Relaxed structures: P63/mmc MoTe2(0001) on R-3m Ba3Nb2O8(0001)

3 cells of MoTe2(0001) on 1 of Ba3Nb2O8(0001), with [01-10] along [1-210]; the film is strained by −2.2% and −2.2% in the plane and +1.8% along its normal. The learned potential PET-MAD placed the film on the substrate, for up to three pairs of terminations. DFT then relaxed up to 6 Å on each side of the interface, with the rest of the substrate held and the rest of the film rigid, and the same atoms of each slab alone.

The interface (9 Ba, 12 Mo, 6 Nb, 24 O and 24 Te atoms), relaxed in r2SCAN+rVV10:
75
Lattice="6.0061 0 0 -3.003 5.2014 0 0 0 61.44" pbc="T T F"
Ba 3 5.2 6.678
O 2.592 0.048 7.256
O 4.671 2.223 7.27
O 1.748 2.94 7.28
Nb 3.003 1.732 7.89
O -2.994 5.19 9.113
Ba -0.007 3.478 9.329
O 3.01 1.703 9.737
Nb 0 0 10.959
O 0 1.741 11.574
O -1.495 4.331 11.574
O 1.495 4.331 11.574
Ba 3.003 1.734 12.27
Ba 0 3.468 13.665
O 1.508 0.871 14.362
O 4.498 0.871 14.362
O 3.003 3.46 14.362
Nb 0 0 14.986
O 0 3.468 16.226
Ba 3.003 1.734 16.526
O 0 0 16.826
Nb 0 3.468 18.065
O 3.003 0.007 18.69
O 1.508 2.597 18.69
O 4.498 2.597 18.69
Ba 0 0 19.387
Ba 3.003 1.734 20.781
O 0 1.726 21.478
O -1.508 4.338 21.478
O 1.508 4.338 21.478
Nb -0.004 3.468 22.087
O 3.174 1.415 23.36
Ba -0.038 0.16 23.712
O -0.018 3.262 23.922
Nb 3.03 1.732 25.181
O 2.6 3.476 25.623
O 1.73 0.612 25.856
O 4.631 1.27 25.97
Ba 0.038 3.506 26.331
Te 4.006 0.03 29.531
Te 1.002 1.747 29.528
Te -2.015 3.49 29.527
Mo -0.002 0.022 31.35
Mo 3 1.757 31.351
Mo -0.004 3.489 31.351
Te 4.001 0.021 33.173
Te 0.998 1.756 33.174
Te -2.005 3.49 33.175
Te -0.005 0.02 36.696
Te 2.998 1.754 36.696
Te -0.005 3.487 36.696
Mo 3.997 0.019 38.519
Mo 0.994 1.753 38.519
Mo -2.009 3.487 38.519
Te -0.006 0.02 40.343
Te 2.997 1.754 40.343
Te -0.006 3.487 40.343
Te 0.975 1.721 43.948
Te 3.978 3.455 43.948
Te 0.975 5.189 43.948
Mo 2.978 1.721 45.771
Mo -0.025 3.455 45.771
Mo 2.978 5.189 45.771
Te 0.976 1.72 47.595
Te 3.979 3.454 47.595
Te 0.976 5.187 47.595
Te 2.984 1.715 51.11
Te -0.019 3.449 51.11
Te 2.984 5.182 51.11
Mo 0.979 1.715 52.933
Mo 3.982 3.449 52.933
Mo 0.979 5.183 52.933
Te 2.984 1.715 54.75
Te -0.019 3.449 54.75
Te 2.984 5.183 54.75

The strained slab of P63/mmc MoTe2(0001) alone (12 Mo and 24 Te atoms), relaxed in r2SCAN+rVV10:
36
Lattice="6.0061 0 0 -3.003 5.2014 0 0 0 38.4" pbc="T T F"
Te 3.988 0.012 6.599
Te 0.985 1.746 6.598
Te 3.988 3.479 6.598
Mo 5.989 0.014 8.417
Mo 2.986 1.748 8.417
Mo -0.017 3.481 8.417
Te 3.986 0.013 10.24
Te 0.984 1.746 10.24
Te 3.987 3.48 10.24
Te 5.99 0.009 13.748
Te 2.987 1.743 13.748
Te -0.016 3.477 13.748
Mo 3.986 0.009 15.571
Mo 0.983 1.742 15.571
Mo 3.986 3.476 15.571
Te 5.989 0.009 17.395
Te 2.986 1.743 17.395
Te -0.017 3.477 17.395
Te 0.964 1.711 21
Te 3.966 3.445 21
Te 0.963 5.178 21
Mo 2.967 1.711 22.823
Mo -0.036 3.445 22.823
Mo 2.967 5.179 22.823
Te 0.965 1.709 24.647
Te 3.968 3.443 24.647
Te 0.965 5.177 24.647
Te 2.972 1.704 28.162
Te -0.031 3.438 28.162
Te 2.972 5.172 28.162
Mo 0.967 1.705 29.985
Mo 3.97 3.438 29.985
Mo 0.967 5.172 29.985
Te 2.973 1.705 31.802
Te -0.031 3.438 31.802
Te 2.973 5.172 31.802
